Relaxed structures from a DFT study of interstitial H near the interface of Hf0.5Zr0.5O2/SiO2 on Si(001)

They can include metastable forms and reference structures, such as a clean host or a free molecule. Learned potentials proposed many of the starting structures, and made any amorphous part.

A periodic cell (H5Hf17O130Si122Zr16, charge +1), relaxed in HSE06:
290
Lattice="10.8885 0 0 0 10.8885 0 1.0861 -0.355 38.0228" pbc="T T T"
O 2.849 2.733 0.188
O 8.313 8.125 0.248
Si 4.026 3.857 0.303
Si 9.458 9.275 0.279
Si 1.588 1.734 0.431
Si 2.002 7.062 0.386
Si 4.1 9.402 0.44
Si 7.199 6.98 0.513
Si 7.504 1.808 0.587
Si 9.171 3.583 0.632
Si 2.821 0.063 1.634
Si 0.238 8.154 1.555
Si 8.478 0.027 1.726
Si 5.666 2.789 1.67
Si 3.022 5.471 1.729
Si 8.301 5.392 1.817
Si 5.627 8.202 1.757
Si 0.095 2.767 1.866
Si 4.264 1.388 2.99
Si 9.78 6.803 3.007
Si 1.522 9.539 3.009
Si 1.553 4.167 3.076
Si 4.334 6.811 3.137
Si 7.028 9.582 3.056
Si 9.775 1.301 3.204
Si 6.915 4.112 3.171
Si 5.621 0.035 4.39
Si 2.919 2.75 4.381
Si 8.339 2.714 4.443
Si 0.207 5.497 4.447
Si 2.904 8.198 4.391
Si 8.397 8.175 4.374
Si 5.635 5.476 4.543
Si 0.248 10.843 4.501
Si 1.596 1.382 5.79
Si 6.972 1.371 5.786
Si 4.24 4.091 5.807
Si 9.72 4.101 5.774
Si 7.049 6.847 5.807
Si 1.559 6.855 5.786
Si 9.726 9.505 5.801
Si 4.275 9.552 5.766
Si 8.352 0.004 7.114
Si 5.626 2.739 7.137
Si 11.086 2.736 7.126
Si 2.9 5.482 7.136
Si 5.651 8.2 7.136
Si 2.939 0.027 7.159
Si 8.383 5.46 7.163
Si 11.085 8.168 7.167
Si 4.303 1.39 8.519
Si 9.706 1.367 8.474
Si 1.539 4.127 8.48
Si 6.988 4.093 8.493
Si 4.283 6.823 8.491
Si 9.732 6.818 8.539
Si 1.56 9.54 8.501
Si 7.017 9.554 8.502
Si 11.042 -0.013 9.832
Si 8.335 2.715 9.842
Si 2.926 2.792 9.815
Si 5.68 0.03 9.86
Si 5.639 5.458 9.854
Si 11.089 5.455 9.883
Si 2.941 8.193 9.857
Si 8.357 8.189 9.879
Si 1.555 1.384 11.07
Si 4.271 4.132 11.237
Si 9.68 4.082 11.184
Si 1.569 6.839 11.217
Si 6.972 6.83 11.224
Si 4.348 9.546 11.197
Si 7.013 1.367 11.272
Si 9.693 9.547 11.274
Si 2.959 0.092 12.4
Si 11.074 2.681 12.427
Si 5.591 2.707 12.594
Si 2.953 5.543 12.604
Si 8.369 5.489 12.558
Si 5.674 8.2 12.639
Si 11.096 8.182 12.589
Si 8.286 -0.044 12.697
Si 1.54 4.058 13.715
Si 1.681 9.601 13.747
Si 6.791 4.286 13.847
Si 4.252 1.313 13.944
Si 9.843 1.255 13.87
Si 9.727 6.827 13.962
Si 4.218 6.972 14.051
Si 6.991 9.48 14.178
H 7.6 3.333 14.807
Si 2.616 2.537 15.085
Si 10.963 5.204 15.081
Si 0.595 0.163 15.172
Si 3.275 8.807 15.246
Si 5.784 5.849 15.345
Si 5.094 10.418 15.253
Si 9.022 2.751 15.386
Si 8.239 7.854 15.496
O 1.531 1.427 15.594
O 9.869 4.078 15.687
O 7.058 6.764 15.764
H 0.85 5.813 16.179
O 3.038 3.338 16.424
H 5.374 -0.026 16.647
O 11.223 10.265 16.579
O 8.354 2.081 16.675
O 5.099 5.431 16.745
O 2.499 8.681 16.708
O 8.912 8.096 16.972
Si 1.3 9.388 17.574
O 6.575 3.604 17.756
Si 2.615 3.385 17.991
O 10.073 5.947 18.014
Si 7.914 2.761 18.107
O 1.113 4.031 18.128
Si 5.371 4.637 18.127
Si 9.797 7.531 18.231
O 11.229 8.276 18.235
O 2.659 1.9 18.584
O 9.273 3.531 18.552
O 3.903 4.154 18.636
Si 10.554 4.555 18.715
O 1.978 10.282 18.728
O 7.395 1.641 19.109
O 6.003 5.527 19.309
Si 2.075 0.778 19.579
O 9.02 7.775 19.649
O 0.574 1.279 19.946
O 6.644 10.148 20.029
Si 7.522 0.601 20.339
O 10.761 4.81 20.274
O 9.123 0.315 20.437
O 2.951 0.623 20.913
Si 6.397 5.23 20.859
Si 10.38 1.061 21.103
O 7.84 4.584 21.137
Si 9.21 8.034 21.252
Hf 5.996 8.857 21.367
O 5.292 4.21 21.493
O 6.376 6.718 21.513
O 10.397 8.983 21.591
O 7.109 1.231 21.748
O 3.267 5.799 21.73
O 10.035 2.452 21.926
Zr 9.736 4.509 21.888
O 4.152 8.276 21.928
O 9.333 6.635 22.109
O 7.872 8.623 22.061
O 2.878 3.183 22.229
O 1.563 7.727 22.208
Si 3.904 4.411 22.264
O 10.994 0.305 22.396
Si 3.03 7.227 22.433
O 5.412 10.311 22.655
Hf 3.16 1.081 22.839
O 11.298 4.828 23.211
Zr 0.695 9.258 23.17
O 2.584 10.006 23.327
Zr 7.594 6.688 23.386
Hf 6.59 0.884 23.634
O 4.903 1.974 23.649
O 1.591 1.854 23.765
O 3.85 4.642 23.915
O 6.479 5.069 23.879
Hf 10.44 1.581 24.011
O 8.867 4.914 23.983
O 8.418 2.023 24.075
O 3.354 7.25 24.103
O 5.884 7.658 24.094
Hf 1.857 3.86 24.246
Zr 4.434 9.242 24.2
O 11.476 7.862 24.729
O 10.636 -0.22 24.815
Zr 10.435 6.058 24.811
O 8.73 7.481 24.853
O 6.238 10.188 24.979
O 3.713 0.36 25.132
Zr 7.514 3.66 25.09
Hf 5.047 5.967 25.053
O 11.012 3.1 25.325
O 1.395 5.513 25.522
O 6.583 1.72 25.61
Zr 4.547 2.234 25.808
O 2.713 3.039 25.965
O 5.591 4.061 25.984
Hf 2.154 7.349 26.087
O 3.705 8.803 26.102
O 6.709 6.301 26.388
O 3.768 6.078 26.581
O 8.625 9.781 26.61
O 9.793 6.025 26.681
Zr 6.826 -0.232 26.856
O 1.466 0.807 26.938
Hf 8.307 7.609 26.866
Hf 10.534 10.47 26.863
O 7.991 3.779 26.986
O 1.27 9.148 26.951
Zr 3.022 10.499 26.993
O 9.944 1.499 27.138
Hf 0.93 2.744 27.235
O 4.713 0.906 27.418
O 6.534 8.814 27.65
Zr 6.501 4.951 27.963
O 1.903 6.903 28.126
O 9.964 7.941 28.127
O 7.279 1.165 28.264
O 10.392 3.948 28.284
O 2.252 3.785 28.407
Hf 8.878 2.535 28.477
O 4.919 3.671 28.505
Zr 3.354 5.496 28.573
O 8.023 6.199 28.619
Hf 9.956 5.887 28.845
O 5.207 6.416 28.93
O 10.617 10.354 28.95
O 2.768 9.731 28.968
Zr 11.71 8.537 29.072
Zr 5.611 1.911 29.286
O 0.915 1.888 29.451
O 7.296 3.491 29.496
Hf 5.781 8.344 29.484
O 5.409 10.475 29.712
O 3.744 1.521 29.981
O 11.073 6.955 30.213
Hf 2.357 2.978 30.298
O 9.256 1.897 30.36
O 2.91 5.109 30.46
O 7.383 8.223 30.482
Hf 3.619 10.38 30.605
Zr 10.885 0.508 30.676
O 9.549 4.683 30.842
O 4.424 8.495 30.992
O 0.893 9.38 30.984
O 5.846 2.529 31.345
Zr 7.92 3.271 31.503
O 1.971 0.875 31.693
O 1.059 3.71 31.743
Si 7.721 8.436 32.043
Si 10.585 4.522 32.058
O 3.503 3.394 32.163
O 7.085 4.965 32.192
Hf 11.167 7.883 32.24
O 9.181 7.881 32.304
O 9.885 0.139 32.387
O 2.407 7.233 32.356
O 7.474 9.985 32.409
Si 4.83 2.619 32.616
Zr 2.519 5.204 32.563
O 7.812 1.737 32.734
O 11.237 5.835 32.717
O 3.226 9.863 32.785
O 6.52 7.627 32.875
Si 8.412 0.276 33.027
O 4.268 1.14 32.998
Si 2.759 0.496 33.084
O 4.75 5.984 33.063
Hf 4.07 7.978 33.053
O 9.788 3.616 33.179
Si 6.394 5.978 33.208
O 5.428 3.336 33.954
O 11.197 8.73 34.036
O 1.934 0.8 34.405
O 2.443 5.249 34.52
O 8.257 0.092 34.648
O 7.201 5.866 34.62
Si 9.998 3.456 34.833
O 3.427 7.66 34.917
O 11.519 2.898 35.191
O 3.489 2.548 35.447
O 8.808 2.523 35.361
O 9.642 4.923 35.4
O 9.274 7.476 35.364
Si 1.962 1.962 35.542
Si 5.112 2.812 35.477
Si 2.458 6.501 35.54
Si 10.764 8.158 35.468
O 6.208 1.599 35.625
Si 8.498 6.075 35.582
Si 7.818 1.269 35.659
O 11.843 7.02 35.852
O 5.432 3.811 36.729
O 10.801 9.24 36.713
O 1.873 1.269 37.007
O 2.888 5.924 37.002
O 7.874 6.013 37.083
O 8.154 0.815 37.165
H 10.739 3.652 37.327
H 5.835 9.62 37.255
O 4.098 7.919 38.003

A periodic cell (H5Hf17O130Si122Zr16, net moment 1 μB), relaxed in HSE06:
290
Lattice="10.8885 0 0 0 10.8885 0 1.0861 -0.355 38.0228" pbc="T T T"
O 2.844 2.736 0.171
O 8.31 8.128 0.228
Si 4.021 3.86 0.306
Si 9.455 9.278 0.282
Si 1.586 1.737 0.435
Si 1.998 7.065 0.394
Si 4.096 9.404 0.444
Si 7.196 6.985 0.516
Si 7.499 1.81 0.595
Si 9.165 3.585 0.637
Si 2.818 0.066 1.637
Si 0.233 8.159 1.56
Si 8.474 0.028 1.73
Si 5.66 2.792 1.674
Si 3.018 5.473 1.733
Si 8.298 5.399 1.819
Si 5.625 8.205 1.76
Si 0.093 2.771 1.868
Si 4.259 1.392 2.996
Si 9.775 6.808 3.014
Si 1.517 9.545 3.014
Si 1.549 4.17 3.083
Si 4.331 6.814 3.141
Si 7.024 9.585 3.062
Si 9.772 1.305 3.206
Si 6.909 4.12 3.171
Si 5.618 0.04 4.395
Si 8.334 2.721 4.439
Si 2.915 2.753 4.391
Si 2.901 8.203 4.394
Si 8.393 8.179 4.383
Si 0.244 -0.04 4.507
Si 0.203 5.501 4.452
Si 5.631 5.481 4.549
Si 1.592 1.386 5.799
Si 6.969 1.381 5.785
Si 4.237 4.096 5.815
Si 9.713 4.104 5.776
Si 1.557 6.861 5.79
Si 7.044 6.851 5.817
Si 9.723 9.511 5.808
Si 4.271 9.556 5.771
Si 8.349 0.018 7.114
Si 5.626 2.744 7.144
Si 11.075 2.74 7.13
Si 2.895 5.489 7.142
Si 5.646 8.207 7.145
Si 2.938 0.031 7.168
Si 8.38 5.463 7.171
Si 11.083 8.171 7.174
Si 4.3 1.397 8.526
Si 9.702 1.372 8.485
Si 1.524 4.135 8.477
Si 6.987 4.097 8.504
Si 4.28 6.826 8.499
Si 9.729 6.823 8.546
Si 1.559 9.541 8.51
Si 7.012 9.574 8.5
Si 11.041 -0.012 9.838
Si 2.917 2.807 9.806
Si 5.681 0.043 9.87
Si 8.336 2.72 9.858
Si 5.637 5.462 9.86
Si 11.081 5.457 9.892
Si 2.939 8.194 9.869
Si 8.349 8.206 9.869
Si 1.554 1.393 11.063
Si 4.27 4.129 11.236
Si 9.679 4.087 11.206
Si 1.567 6.833 11.229
Si 6.976 6.84 11.211
Si 4.352 9.551 11.203
Si 7.016 1.372 11.293
Si 9.692 9.546 11.279
Si 2.958 0.1 12.391
Si 11.074 2.67 12.431
Si 8.341 5.503 12.543
Si 5.587 2.729 12.588
Si 2.965 5.543 12.607
Si 5.676 8.195 12.635
Si 11.09 8.175 12.597
Si 8.309 -0.034 12.705
Si 1.543 4.053 13.708
Si 1.683 9.604 13.735
Si 6.685 4.398 13.771
Si 9.873 1.243 13.894
Si 4.263 1.315 13.928
Si 9.719 6.801 13.961
Si 4.22 6.981 14.054
Si 6.999 9.482 14.166
H 7.721 3.34 14.696
Si 2.626 2.528 15.07
Si 10.957 5.174 15.083
Si 0.613 0.158 15.158
Si 3.275 8.817 15.222
Si 5.097 10.42 15.235
Si 5.778 5.863 15.331
Si 8.993 2.751 15.365
Si 8.235 7.849 15.484
O 1.563 1.407 15.602
O 9.916 4.04 15.732
O 7.039 6.788 15.789
H 0.857 5.816 16.157
O 3.046 3.334 16.416
H 5.379 -0.02 16.629
O 11.229 10.264 16.574
O 8.4 2.053 16.702
O 5.104 5.425 16.743
O 2.511 8.683 16.701
O 8.917 8.094 16.968
Si 1.307 9.385 17.554
O 6.594 3.595 17.767
Si 2.63 3.381 17.976
O 10.084 5.945 18.021
Si 7.937 2.748 18.094
O 1.13 4.026 18.142
Si 5.385 4.626 18.109
Si 9.807 7.531 18.214
O 11.239 8.277 18.235
O 2.67 1.896 18.581
O 9.278 3.531 18.592
O 3.92 4.138 18.636
Si 10.565 4.549 18.703
O 1.978 10.272 18.729
O 7.408 1.647 19.125
O 6.005 5.517 19.308
Si 2.078 0.772 19.56
O 9.036 7.771 19.649
O 0.581 1.28 19.943
O 6.652 10.147 20.034
Si 7.531 0.603 20.337
O 10.775 4.814 20.273
O 9.129 0.303 20.456
O 2.949 0.622 20.906
Si 6.391 5.222 20.851
Si 10.391 1.058 21.098
O 7.837 4.594 21.166
Si 9.216 8.026 21.246
Hf 6.001 8.848 21.353
O 5.291 4.202 21.498
O 6.361 6.71 21.515
O 10.389 8.985 21.613
O 3.267 5.798 21.733
O 7.115 1.225 21.753
O 10.041 2.445 21.931
Zr 9.745 4.507 21.866
O 4.155 8.276 21.949
O 9.346 6.631 22.115
O 7.869 8.604 22.054
O 2.871 3.184 22.229
O 1.565 7.727 22.212
Si 3.903 4.407 22.262
O 11.018 0.308 22.393
Si 3.03 7.224 22.438
O 5.425 10.297 22.653
Hf 3.153 1.079 22.822
O 11.297 4.824 23.213
Zr 0.698 9.26 23.171
O 2.59 10.007 23.331
Zr 7.593 6.669 23.37
Hf 6.59 0.877 23.627
O 4.898 1.961 23.643
O 1.596 1.853 23.772
O 3.85 4.634 23.916
O 6.476 5.056 23.887
Hf 10.442 1.582 24
O 8.866 4.908 23.989
O 8.42 2.016 24.081
O 3.351 7.242 24.109
O 5.885 7.642 24.102
Hf 1.857 3.858 24.244
Zr 4.44 9.231 24.193
O 11.474 7.863 24.732
O 10.634 -0.219 24.812
Zr 10.431 6.058 24.802
O 8.721 7.472 24.847
O 6.239 10.181 24.98
O 3.715 0.354 25.144
Zr 7.517 3.654 25.089
Hf 5.047 5.96 25.056
O 11.012 3.094 25.326
O 1.39 5.511 25.522
O 6.58 1.714 25.608
Zr 4.544 2.227 25.799
O 2.712 3.039 25.968
O 5.592 4.054 25.994
Hf 2.153 7.346 26.086
O 3.704 8.797 26.101
O 6.703 6.3 26.396
O 3.765 6.072 26.584
O 8.626 9.779 26.607
O 9.79 6.026 26.677
Zr 6.828 -0.231 26.851
O 1.467 0.804 26.941
Hf 8.305 7.605 26.858
Hf 10.536 10.469 26.859
O 7.991 3.777 26.989
O 1.271 9.147 26.952
Zr 3.025 10.496 26.99
O 9.943 1.496 27.142
Hf 0.93 2.742 27.232
O 4.712 0.912 27.422
O 6.531 8.819 27.651
Zr 6.5 4.949 27.965
O 1.902 6.901 28.127
O 9.964 7.941 28.123
O 7.278 1.165 28.265
O 10.392 3.948 28.282
O 2.249 3.785 28.408
Hf 8.878 2.534 28.477
O 4.915 3.679 28.519
Zr 3.354 5.495 28.575
O 8.024 6.197 28.62
Hf 9.957 5.888 28.839
O 5.206 6.42 28.932
O 10.616 10.353 28.949
O 2.769 9.728 28.971
Zr 11.709 8.537 29.071
Zr 5.608 1.911 29.286
O 0.914 1.887 29.453
O 7.296 3.489 29.497
Hf 5.778 8.347 29.483
O 5.408 10.479 29.716
O 3.741 1.522 29.982
O 11.07 6.955 30.21
Hf 2.356 2.979 30.298
O 9.256 1.896 30.36
O 2.905 5.11 30.461
O 7.381 8.225 30.48
Hf 3.617 10.381 30.607
Zr 10.883 0.507 30.675
O 9.548 4.682 30.84
O 4.424 8.497 30.993
O 0.891 9.379 30.984
O 5.844 2.53 31.345
Zr 7.919 3.271 31.503
O 1.968 0.872 31.693
O 1.057 3.707 31.744
Si 7.719 8.435 32.042
Si 10.583 4.52 32.058
O 3.501 3.394 32.163
O 7.082 4.966 32.188
Hf 11.166 7.882 32.242
O 9.179 7.878 32.299
O 9.883 0.139 32.387
O 2.405 7.232 32.355
O 7.475 9.983 32.41
Si 4.828 2.619 32.617
Zr 2.516 5.203 32.566
O 7.81 1.734 32.73
O 11.235 5.834 32.715
O 3.223 9.862 32.786
O 6.519 7.627 32.873
Si 8.411 0.276 33.029
O 4.265 1.138 32.993
Si 2.755 0.496 33.086
O 4.748 5.985 33.061
Hf 4.067 7.977 33.055
O 9.783 3.617 33.177
Si 6.393 5.977 33.207
O 5.426 3.336 33.953
O 11.191 8.734 34.033
O 1.93 0.8 34.404
O 2.444 5.252 34.52
O 8.254 0.094 34.649
O 7.2 5.866 34.617
Si 9.994 3.457 34.835
O 3.424 7.661 34.914
O 11.516 2.899 35.183
O 3.485 2.55 35.436
O 8.801 2.525 35.353
O 9.639 4.926 35.395
O 9.27 7.478 35.354
Si 1.959 1.962 35.544
Si 5.109 2.814 35.48
Si 2.455 6.503 35.545
Si 10.759 8.163 35.468
O 6.204 1.599 35.62
Si 8.494 6.078 35.585
Si 7.814 1.27 35.664
O 11.838 7.02 35.838
O 5.429 3.815 36.726
O 10.8 9.242 36.71
O 1.871 1.27 37.005
O 2.881 5.93 37.004
O 7.87 6.017 37.081
O 8.153 0.82 37.165
H 10.723 3.644 37.324
H 5.827 9.62 37.255
O 4.095 7.92 37.998

A periodic cell (H5Hf17O130Si122Zr16, charge -1), relaxed in HSE06:
290
Lattice="10.8885 0 0 0 10.8885 0 1.0861 -0.355 38.0228" pbc="T T T"
O 2.892 2.709 0.19
O 8.36 8.098 0.239
Si 4.062 3.842 0.294
Si 9.495 9.259 0.257
Si 1.629 1.713 0.441
Si 2.045 7.054 0.363
Si 4.153 9.386 0.45
Si 7.232 6.966 0.514
Si 7.538 1.789 0.579
Si 9.216 3.565 0.637
Si 0.289 8.152 1.545
Si 2.874 0.047 1.646
Si 8.528 0.014 1.72
Si 5.715 2.784 1.673
Si 3.065 5.463 1.718
Si 8.348 5.38 1.819
Si 5.68 8.192 1.776
Si 0.144 2.756 1.878
Si 4.324 1.376 3
Si 9.839 6.794 3.006
Si 1.577 9.522 3.021
Si 1.612 4.156 3.084
Si 4.385 6.792 3.145
Si 7.09 9.571 3.069
Si 9.828 1.284 3.212
Si 6.975 4.098 3.184
Si 5.691 0.029 4.407
Si 2.987 2.743 4.396
Si 2.968 8.185 4.409
Si 8.467 8.167 4.387
Si 8.405 2.703 4.466
Si 0.273 5.493 4.454
Si 0.312 10.835 4.515
Si 5.698 5.467 4.558
Si 1.67 1.373 5.808
Si 7.043 1.358 5.815
Si 4.314 4.077 5.83
Si 9.801 4.094 5.796
Si 1.629 6.841 5.809
Si 7.123 6.837 5.824
Si 4.35 9.541 5.785
Si 9.799 9.494 5.821
Si 8.433 -0.006 7.145
Si 3.023 0.025 7.182
Si 0.289 2.736 7.157
Si 5.705 2.733 7.172
Si 2.979 5.471 7.163
Si 8.466 5.456 7.188
Si 0.274 8.161 7.192
Si 5.736 8.196 7.162
Si 9.793 1.368 8.498
Si 1.641 4.115 8.532
Si 7.083 4.083 8.526
Si 4.377 6.806 8.514
Si 1.647 9.533 8.522
Si 7.107 9.541 8.544
Si 4.385 1.382 8.562
Si 9.817 6.812 8.575
Si 11.138 -0.006 9.849
Si 5.785 0.037 9.902
Si 8.438 2.716 9.887
Si 3.038 2.791 9.891
Si 0.288 5.446 9.921
Si 5.74 5.45 9.889
Si 3.039 8.184 9.871
Si 8.447 8.177 9.936
Si 1.63 1.386 11.119
Si 9.773 4.087 11.248
Si 1.678 6.829 11.236
Si 4.45 9.532 11.212
Si 7.122 1.374 11.331
Si 4.435 4.109 11.318
Si 7.08 6.79 11.286
Si 9.792 9.571 11.3
Si 3.066 0.084 12.405
Si 11.138 2.663 12.503
Si 3.075 5.531 12.619
Si 11.209 8.203 12.581
Si 5.807 2.746 12.732
Si 8.425 5.425 12.663
Si 5.776 8.191 12.66
Si 8.43 -0.001 12.757
Si 1.663 4.045 13.727
Si 1.773 9.622 13.757
Si 4.382 1.297 13.93
Si 9.837 6.849 13.926
Si 9.851 1.373 14.045
Si 4.353 6.931 14.073
Si 7.152 4.071 14.201
Si 7.105 9.488 14.183
Si 11.099 5.26 15.038
Si 2.766 2.519 15.089
Si 0.667 0.218 15.159
Si 3.367 8.781 15.244
Si 5.962 5.791 15.342
Si 5.189 10.398 15.257
Si 8.921 2.994 15.491
Si 8.368 7.866 15.488
O 1.681 1.417 15.608
O 10.01 4.198 15.663
O 7.176 6.796 15.761
H 1.05 5.908 16.067
O 3.29 3.285 16.413
O 11.29 10.27 16.536
H 5.464 -0.038 16.649
O 2.566 8.674 16.699
O 5.222 5.49 16.765
O 8.749 2.34 16.978
O 9.052 8.106 16.964
Si 1.391 9.448 17.54
O 6.821 3.686 17.675
O 10.387 6.027 17.933
Si 2.945 3.505 17.98
H 10.685 3.511 18.019
Si 5.629 4.657 18.08
O 1.895 4.716 18.178
Si 9.953 7.555 18.215
O 11.315 8.421 18.321
Si 7.972 2.767 18.376
O 2.476 2.124 18.625
Si 11.193 4.751 18.572
O 2.119 10.418 18.598
O 4.338 3.91 18.661
O 7.164 1.473 18.946
O 6.166 5.571 19.293
Si 2.017 0.868 19.511
O 8.799 3.472 19.544
O 9.124 7.623 19.623
O 11.348 1.155 19.853
O 6.516 10.041 19.997
Si 7.364 0.529 20.24
O 11.052 4.896 20.17
O 8.976 0.266 20.345
O 2.88 0.692 20.852
Si 6.198 5.272 20.871
Si 10.248 0.991 21
Si 9.203 7.896 21.229
O 5.121 4.175 21.389
Zr 9.631 4.371 21.363
Hf 5.855 8.802 21.36
O 7.628 4.897 21.502
O 5.944 6.709 21.54
O 10.233 8.997 21.613
O 6.974 1.174 21.661
O 3.128 5.808 21.68
O 9.924 2.385 21.833
O 3.96 8.332 21.9
O 7.758 8.353 21.906
O 9.433 6.526 22.123
O 2.733 3.188 22.174
Si 3.76 4.413 22.208
O 1.403 7.71 22.191
O 10.877 0.291 22.321
Si 2.882 7.234 22.39
O 5.306 10.284 22.621
Hf 3.051 1.068 22.781
O 11.049 4.599 23.063
Zr 11.461 9.289 23.144
Zr 7.472 6.488 23.205
O 2.472 10.017 23.288
Hf 6.468 0.872 23.566
O 4.78 1.964 23.597
O 1.48 1.815 23.7
Hf 10.31 1.617 23.893
O 3.71 4.638 23.856
O 6.281 4.978 23.862
O 8.278 1.987 24.01
O 5.758 7.607 24.029
Hf 1.699 3.837 24.122
O 8.68 4.87 24.069
O 3.214 7.243 24.057
Zr 4.33 9.201 24.156
Zr 10.297 6.044 24.535
O 8.56 7.429 24.678
O 11.319 7.907 24.683
O 10.528 -0.175 24.76
O 6.142 10.163 24.918
Zr 7.388 3.638 25.049
Hf 4.919 5.961 25.009
O 3.626 0.329 25.115
O 10.905 3.041 25.284
O 1.248 5.523 25.294
O 6.451 1.689 25.563
Zr 4.418 2.23 25.755
O 2.582 3.032 25.886
O 5.458 4.047 26.013
Hf 1.984 7.324 26
O 3.577 8.758 26.051
O 6.58 6.298 26.349
O 3.596 6.052 26.524
O 9.728 6.068 26.507
O 8.528 9.766 26.497
Hf 8.226 7.575 26.681
Zr 6.75 -0.226 26.775
Hf 10.436 10.445 26.789
O 1.381 0.779 26.921
O 1.185 9.142 26.904
Zr 2.943 10.473 26.942
O 7.875 3.759 26.962
O 9.854 1.467 27.133
Hf 0.841 2.715 27.153
O 4.59 0.937 27.397
O 6.426 8.843 27.593
Zr 6.411 4.948 27.927
O 1.685 6.813 28.036
O 9.885 7.978 27.988
O 7.18 1.164 28.216
O 10.311 3.947 28.2
O 2.169 3.761 28.349
Hf 8.788 2.538 28.43
Zr 3.246 5.487 28.507
O 7.988 6.176 28.516
O 4.817 3.699 28.551
Hf 9.931 5.927 28.638
O 5.099 6.437 28.869
O 2.701 9.669 28.923
O 10.535 10.344 28.91
Zr 11.614 8.543 29.004
Zr 5.521 1.9 29.247
Hf 5.71 8.356 29.423
O 11.727 1.887 29.453
O 7.212 3.482 29.474
O 5.313 10.47 29.686
O 3.656 1.5 29.968
O 10.93 6.978 30.138
Hf 2.296 2.98 30.248
O 9.161 1.851 30.311
O 2.783 5.125 30.408
O 7.305 8.227 30.447
Zr 10.806 0.499 30.629
Hf 3.517 10.352 30.567
O 9.49 4.585 30.86
O 11.74 9.366 30.936
O 4.365 8.485 30.963
O 5.799 2.476 31.326
Zr 7.864 3.253 31.456
O 1.903 0.846 31.69
O 1.033 3.672 31.749
Si 7.659 8.442 32.002
O 3.491 3.419 32.103
Si 10.545 4.47 32.053
O 7.038 4.945 32.187
Hf 11.103 7.861 32.171
O 2.358 7.222 32.321
O 9.121 7.895 32.272
O 9.837 0.12 32.364
O 7.416 9.989 32.391
Zr 2.47 5.195 32.521
Si 4.785 2.61 32.59
O 7.788 1.744 32.737
O 11.191 5.818 32.655
O 3.188 9.855 32.772
O 6.479 7.621 32.853
Si 8.37 0.273 33.008
O 4.195 1.155 33.007
Hf 4.026 7.968 33.005
Si 2.702 0.483 33.071
O 4.715 5.978 33.051
O 9.803 3.586 33.222
Si 6.36 5.972 33.194
O 5.392 3.317 33.935
O 11.165 8.685 33.992
O 1.903 0.784 34.414
O 2.405 5.242 34.49
O 8.235 0.08 34.635
O 7.179 5.866 34.61
Si 9.997 3.441 34.859
O 3.393 7.66 34.886
O 11.516 2.882 35.239
O 8.812 2.502 35.392
O 9.618 4.906 35.424
O 9.255 7.463 35.354
Si 10.75 8.137 35.435
O 3.48 2.533 35.46
Si 5.103 2.796 35.462
Si 2.441 6.493 35.51
O 6.204 1.588 35.62
Si 1.958 1.937 35.557
Si 8.475 6.064 35.578
Si 7.813 1.251 35.659
O 11.825 7.001 35.841
O 5.44 3.797 36.714
O 10.804 9.224 36.683
O 1.901 1.235 37.024
O 2.9 5.934 36.974
O 7.863 6.018 37.087
O 8.15 0.79 37.168
H 10.793 3.647 37.34
H 5.895 9.609 37.271
O 4.162 7.9 37.992
